Relaxed structures from a DFT study of an adlayer of HCOO on Mo(110)

They can include metastable forms and reference structures, such as a clean host or a free molecule. Learned potentials proposed many of the starting structures, and made any amorphous part.

A slab (C14H14Mo64O28), relaxed in rev-vdW-DF2 with the first 32 atoms held:
120
Lattice="10.9074 0 0 -3.6358 10.2836 0 0 0 25" pbc="T T F"
Mo 0 0 6
Mo 2.727 0 6
Mo 5.454 0 6
Mo 8.181 0 6
Mo -0.909 2.571 6
Mo 1.818 2.571 6
Mo 4.545 2.571 6
Mo 7.272 2.571 6
Mo -1.818 5.142 6
Mo 0.909 5.142 6
Mo 3.636 5.142 6
Mo 6.363 5.142 6
Mo -2.727 7.713 6
Mo 0 7.713 6
Mo 2.727 7.713 6
Mo 5.454 7.713 6
Mo 0.909 1.285 8.226
Mo 3.636 1.285 8.226
Mo 6.363 1.285 8.226
Mo 9.089 1.285 8.226
Mo 0 3.856 8.226
Mo 2.727 3.856 8.226
Mo 5.454 3.856 8.226
Mo 8.181 3.856 8.226
Mo -0.909 6.427 8.226
Mo 1.818 6.427 8.226
Mo 4.545 6.427 8.226
Mo 7.272 6.427 8.226
Mo -1.818 8.998 8.226
Mo 0.909 8.998 8.226
Mo 3.636 8.998 8.226
Mo 6.363 8.998 8.226
Mo 1.839 2.58 10.427
Mo 0.932 5.1 10.424
Mo 6.385 5.162 10.449
Mo 9.078 5.161 10.426
Mo 0.003 7.736 10.369
Mo 5.469 7.697 10.443
Mo 2.74 0.005 10.497
Mo 5.465 0.003 10.538
Mo 10.892 0.015 10.481
Mo 9.985 2.55 10.488
Mo 4.55 2.572 10.492
Mo 7.27 2.559 10.459
Mo 3.668 5.128 10.487
Mo 2.711 7.72 10.457
Mo 8.162 7.724 10.48
Mo 4.532 10.277 10.5
Mo -0.878 6.448 12.495
Mo 1.765 6.494 12.545
Mo 3.579 1.289 12.642
Mo 5.586 3.773 12.614
Mo 0.123 3.885 12.56
Mo 4.496 6.382 12.62
Mo -1.76 8.974 12.557
Mo 1.036 1.381 12.674
Mo 9.063 1.389 12.712
Mo 8.229 3.888 12.678
Mo 3.724 8.925 12.711
Mo 6.225 8.883 12.703
Mo 6.369 1.311 12.787
Mo 0.765 8.866 12.769
Mo 2.752 3.862 12.864
Mo 7.128 6.299 12.951
O 3.048 5.64 13.806
O -1.218 4.851 13.918
O -3.124 9.734 13.928
O 4.833 0.285 14.049
O 2.224 8.005 14.036
O 5.597 5.369 14.122
O -2.117 6.881 14.129
O -0.425 1.486 14.192
O 7.369 0.107 14.302
C 10.275 0.138 14.329
O 2.217 1.267 14.45
O 8.33 2.667 14.385
O 1.212 3.854 14.364
O -0.625 8.849 14.403
O 5.789 2.756 14.492
C 8.598 5.575 14.478
O 6.386 7.71 14.52
O 3.654 3.315 14.83
C 4.758 2.93 15.255
H 6.295 10.12 15.326
C 2.571 7.592 15.352
C 4.688 0.181 15.454
H 8.494 5.379 15.55
C 1.103 4.269 15.646
C 5.639 5.268 15.561
C -0.866 8.213 15.566
C 7.522 0.163 15.664
C 1.83 1.394 15.729
C 8.582 2.792 15.704
O 3.688 7.777 15.727
C 6.722 7.801 15.815
H 4.165 1.037 15.893
H 0.74 1.479 15.851
H 6.624 4.881 15.869
H 1.735 7.092 15.851
H 2.054 4.671 16.042
O -0.233 7.271 15.99
H 4.568 9.673 16.043
H 9.326 2.077 16.085
H -1.697 8.686 16.125
O 1.366 9.503 16.09
H 7.317 6.953 16.198
H 4.906 2.762 16.334
O 0.079 4.163 16.282
O 4.698 5.481 16.253
O 6.969 0.986 16.352
O 8.031 3.601 16.419
O 6.4 8.707 16.56
O 2.57 1.43 16.693
O 8.379 6.129 17.968
H -0.197 6.365 18.028
C 8.611 5.209 18.715
C 0.061 5.571 18.746
H 7.855 4.517 19.128
O -1.069 4.856 19.202
O 1.142 5.277 19.156

A slab (C14H14Mo64O28), relaxed in rev-vdW-DF2 with the first 32 atoms held:
120
Lattice="10.9074 0 0 -3.6358 10.2836 0 0 0 25" pbc="T T F"
Mo 0 0 6
Mo 2.727 0 6
Mo 5.454 0 6
Mo 8.181 0 6
Mo -0.909 2.571 6
Mo 1.818 2.571 6
Mo 4.545 2.571 6
Mo 7.272 2.571 6
Mo -1.818 5.142 6
Mo 0.909 5.142 6
Mo 3.636 5.142 6
Mo 6.363 5.142 6
Mo -2.727 7.713 6
Mo 0 7.713 6
Mo 2.727 7.713 6
Mo 5.454 7.713 6
Mo 0.909 1.285 8.226
Mo 3.636 1.285 8.226
Mo 6.363 1.285 8.226
Mo 9.089 1.285 8.226
Mo 0 3.856 8.226
Mo 2.727 3.856 8.226
Mo 5.454 3.856 8.226
Mo 8.181 3.856 8.226
Mo -0.909 6.427 8.226
Mo 1.818 6.427 8.226
Mo 4.545 6.427 8.226
Mo 7.272 6.427 8.226
Mo -1.818 8.998 8.226
Mo 0.909 8.998 8.226
Mo 3.636 8.998 8.226
Mo 6.363 8.998 8.226
Mo 1.85 2.587 10.411
Mo 0.929 5.106 10.417
Mo 6.383 5.154 10.449
Mo 9.077 5.166 10.435
Mo 0 7.743 10.376
Mo 5.47 7.687 10.436
Mo 2.74 0.004 10.502
Mo 10.898 0.017 10.505
Mo 4.552 2.563 10.479
Mo 7.27 2.554 10.458
Mo 9.975 2.554 10.469
Mo 3.667 5.123 10.483
Mo 2.713 7.714 10.455
Mo 8.161 7.73 10.496
Mo 1.838 10.278 10.531
Mo 4.544 10.27 10.519
Mo 0.108 3.877 12.54
Mo -0.876 6.475 12.498
Mo 1.77 6.488 12.544
Mo 3.6 1.257 12.639
Mo 1.012 1.457 12.634
Mo 5.577 3.726 12.607
Mo 4.489 6.358 12.621
Mo -1.762 8.995 12.605
Mo 9.093 1.393 12.713
Mo 8.246 3.858 12.682
Mo 6.24 8.838 12.729
Mo 3.716 8.879 12.709
Mo 6.348 1.276 12.775
Mo 2.764 3.846 12.849
Mo 0.781 8.872 12.791
Mo 7.105 6.252 12.917
O 3.043 5.614 13.808
O -1.18 4.861 13.922
O 4.826 0.263 14.109
O 5.58 5.297 14.104
O -2.177 6.847 14.11
O 2.223 7.987 14.052
O -3.124 9.501 14.066
O -0.403 1.311 14.178
O 7.398 0.103 14.262
O 2.205 1.171 14.342
O 1.217 3.803 14.342
O 8.394 2.655 14.396
C 8.589 5.529 14.442
O -0.596 8.747 14.402
C 6.685 10.253 14.387
O 5.792 2.733 14.493
O 6.286 7.602 14.544
O 3.637 3.241 14.84
C 4.764 2.909 15.264
C 2.491 7.566 15.4
H 6.297 10.027 15.386
C 4.741 0.163 15.513
C 5.638 5.2 15.526
H 8.458 5.314 15.507
C 7.542 0.126 15.63
C 1.832 1.236 15.642
C 1.155 4.272 15.604
C -0.895 8.141 15.579
C 8.647 2.779 15.719
H 0.881 1.77 15.787
H 6.608 4.772 15.835
H 1.618 7.072 15.844
O 3.583 7.736 15.838
C 6.666 7.694 15.822
H 2.078 4.806 15.899
H 4.46 1.1 15.986
O -0.337 7.167 16.027
H 4.557 9.603 15.996
H 9.378 2.047 16.094
H 7.348 6.884 16.148
H -1.71 8.675 16.1
O 1.306 9.443 16.127
O 4.719 5.475 16.232
O 7.005 0.95 16.329
O 0.209 4.077 16.332
H 4.93 2.806 16.35
O 8.113 3.6 16.433
O 2.453 0.747 16.557
O 6.307 8.546 16.61
O 4.102 3.097 18.324
O 1.731 6.173 18.306
C 3.445 4.069 18.575
C 1.323 5.123 18.713
H 3.819 5.1 18.685
O 2.078 3.952 18.771
H 0.309 4.905 19.088

A slab (C14H14Mo64O28), relaxed in rev-vdW-DF2 with the first 32 atoms held:
120
Lattice="10.9074 0 0 -3.6358 10.2836 0 0 0 25" pbc="T T F"
Mo 0 0 6
Mo 2.727 0 6
Mo 5.454 0 6
Mo 8.181 0 6
Mo -0.909 2.571 6
Mo 1.818 2.571 6
Mo 4.545 2.571 6
Mo 7.272 2.571 6
Mo -1.818 5.142 6
Mo 0.909 5.142 6
Mo 3.636 5.142 6
Mo 6.363 5.142 6
Mo -2.727 7.713 6
Mo 0 7.713 6
Mo 2.727 7.713 6
Mo 5.454 7.713 6
Mo 0.909 1.285 8.226
Mo 3.636 1.285 8.226
Mo 6.363 1.285 8.226
Mo 9.089 1.285 8.226
Mo 0 3.856 8.226
Mo 2.727 3.856 8.226
Mo 5.454 3.856 8.226
Mo 8.181 3.856 8.226
Mo -0.909 6.427 8.226
Mo 1.818 6.427 8.226
Mo 4.545 6.427 8.226
Mo 7.272 6.427 8.226
Mo -1.818 8.998 8.226
Mo 0.909 8.998 8.226
Mo 3.636 8.998 8.226
Mo 6.363 8.998 8.226
Mo 1.835 2.57 10.434
Mo 7.296 2.55 10.446
Mo 0.911 5.115 10.412
Mo 5.465 7.702 10.441
Mo 0.009 7.753 10.385
Mo 4.542 10.279 10.416
Mo 2.746 0.005 10.503
Mo 10.896 0.009 10.458
Mo 4.551 2.566 10.493
Mo 9.989 2.572 10.49
Mo 3.66 5.135 10.474
Mo 6.376 5.131 10.493
Mo 9.063 5.149 10.477
Mo 2.722 7.725 10.467
Mo 8.165 7.713 10.489
Mo 1.827 10.282 10.547
Mo -0.866 6.449 12.495
Mo 1.793 6.48 12.505
Mo 5.673 3.72 12.646
Mo 0.11 3.929 12.603
Mo 4.532 6.396 12.644
Mo -1.74 9.045 12.568
Mo 8.974 1.093 12.688
Mo 6.328 1.231 12.708
Mo 0.96 1.4 12.665
Mo 2.65 3.84 12.696
Mo 6.299 8.834 12.69
Mo 3.738 8.892 12.707
Mo 3.581 1.266 12.784
Mo 8.153 3.64 12.814
Mo 7.194 6.322 12.916
Mo 0.789 8.833 12.917
O 3.095 5.53 13.701
O -1.304 4.859 13.913
O -3.147 9.88 13.904
O 4.108 3.081 14.046
O 5.662 5.327 14.122
O -2.015 6.984 14.124
O 4.951 0.305 14.156
O 7.546 0.352 14.208
O -0.526 1.645 14.184
C 10.244 0.281 14.338
O 2.181 1.382 14.398
O 1.192 3.898 14.435
O 1.417 7.384 14.444
C 8.565 5.704 14.454
O 6.467 7.74 14.526
O -0.667 9.012 14.456
O 3.541 8.031 14.676
O 7.931 3.162 14.769
C 2.488 7.543 15.162
C 4.177 3.259 15.434
H 6.33 10.255 15.352
H 8.419 5.519 15.524
C 5.07 0.236 15.582
C 7.769 0.189 15.605
C 1.008 4.572 15.587
C 5.633 5.426 15.557
C 1.975 1.344 15.718
C -1.065 8.55 15.672
H -0.043 4.843 15.782
C 6.785 7.865 15.819
H 4.581 9.494 15.812
C 8.515 3.234 15.95
H 3.264 3.717 15.853
H 5.153 1.224 16.026
H 0.926 1.524 16.013
O 5.2 3.018 16.017
H 6.509 4.915 15.993
H -1.98 9.086 15.988
H 9.409 2.596 16.067
O 4.755 5.992 16.129
O 1.562 9.474 16.145
H 2.478 7.146 16.183
H 7.431 7.055 16.205
O 7.498 1.018 16.418
O 1.902 4.84 16.361
O -0.524 7.718 16.357
O 2.864 1.162 16.526
O 6.402 8.754 16.555
O 8.127 3.961 16.857
O -0.149 2.607 17.892
O -0.368 4.77 18.406
C -0.686 3.438 18.579
H -0.735 6.72 18.798
C -1.049 5.725 19.162
H 9.483 3.249 19.373
O -1.83 5.489 20.037

A slab (C14H14Mo64O28), relaxed in rev-vdW-DF2 with the first 32 atoms held:
120
Lattice="10.9074 0 0 -3.6358 10.2836 0 0 0 25" pbc="T T F"
Mo 0 0 6
Mo 2.727 0 6
Mo 5.454 0 6
Mo 8.181 0 6
Mo -0.909 2.571 6
Mo 1.818 2.571 6
Mo 4.545 2.571 6
Mo 7.272 2.571 6
Mo -1.818 5.142 6
Mo 0.909 5.142 6
Mo 3.636 5.142 6
Mo 6.363 5.142 6
Mo -2.727 7.713 6
Mo 0 7.713 6
Mo 2.727 7.713 6
Mo 5.454 7.713 6
Mo 0.909 1.285 8.226
Mo 3.636 1.285 8.226
Mo 6.363 1.285 8.226
Mo 9.089 1.285 8.226
Mo 0 3.856 8.226
Mo 2.727 3.856 8.226
Mo 5.454 3.856 8.226
Mo 8.181 3.856 8.226
Mo -0.909 6.427 8.226
Mo 1.818 6.427 8.226
Mo 4.545 6.427 8.226
Mo 7.272 6.427 8.226
Mo -1.818 8.998 8.226
Mo 0.909 8.998 8.226
Mo 3.636 8.998 8.226
Mo 6.363 8.998 8.226
Mo 2.736 0.004 10.439
Mo 1.838 2.562 10.389
Mo 0.918 5.146 10.44
Mo 0.02 7.704 10.389
Mo 5.455 0.009 10.536
Mo 10.895 0.012 10.456
Mo 7.258 2.545 10.453
Mo 4.549 2.571 10.507
Mo 9.978 2.554 10.475
Mo 6.345 5.141 10.456
Mo 3.636 5.151 10.536
Mo 9.077 5.153 10.456
Mo 2.731 7.713 10.507
Mo 5.44 7.686 10.453
Mo 8.161 7.696 10.475
Mo 4.527 10.283 10.456
Mo 0.096 3.854 12.521
Mo -1.721 8.996 12.521
Mo 1.033 1.397 12.62
Mo 8.083 3.837 12.639
Mo 5.593 3.979 12.633
Mo -0.785 6.539 12.62
Mo 6.265 8.979 12.639
Mo 3.775 9.121 12.634
Mo 3.609 1.246 12.688
Mo 9.057 1.316 12.73
Mo 2.603 3.865 12.718
Mo 1.79 6.388 12.687
Mo 7.239 6.458 12.73
Mo 0.785 9.007 12.718
Mo 6.417 1.363 12.864
Mo 4.6 6.505 12.865
O -1.31 4.689 13.802
O -3.128 9.83 13.802
O 4.016 2.964 14.011
O 2.198 8.106 14.011
O 4.828 0.266 14.103
O 3.01 5.408 14.102
O -0.373 1.557 14.176
O -2.19 6.699 14.175
C 10.294 0.224 14.322
O 2.265 1.222 14.332
C 8.476 5.367 14.322
O 0.447 6.364 14.332
O 8.34 2.575 14.39
O 1.052 3.632 14.419
O 6.523 7.716 14.389
O -0.765 8.774 14.419
O 7.345 0.045 14.452
O 5.527 5.187 14.452
O 5.976 2.425 14.765
O 4.158 7.567 14.765
C 4.816 2.779 15.03
C 2.999 7.921 15.03
H 8.218 5.041 15.338
H 6.4 10.182 15.338
C 4.949 0.089 15.591
C 0.434 3.556 15.611
H -0.522 4.091 15.612
C 3.131 5.231 15.591
C -1.384 8.697 15.61
H -2.339 9.235 15.613
C 2.174 1.136 15.657
C 8.647 2.633 15.698
C 0.356 6.276 15.656
C 6.829 7.774 15.698
C 5.874 5.09 15.77
C 4.057 10.232 15.771
H 1.163 0.94 16.034
H 5.418 0.952 16.041
H 9.336 1.852 16.041
H 4.453 2.951 16.044
H 6.537 4.236 15.979
H -0.656 6.08 16.033
H 3.599 6.094 16.041
H 7.518 6.993 16.04
H 2.636 8.093 16.045
H 4.719 9.378 15.979
O 2.971 4.179 16.104
O 1.153 9.321 16.104
O 3.14 1.204 16.397
O 1.322 6.346 16.396
O 8.242 3.49 16.461
O 6.425 8.632 16.461
O 7.339 0.721 16.633
O 0.822 2.984 16.601
O 5.52 5.863 16.633
O -0.995 8.126 16.601
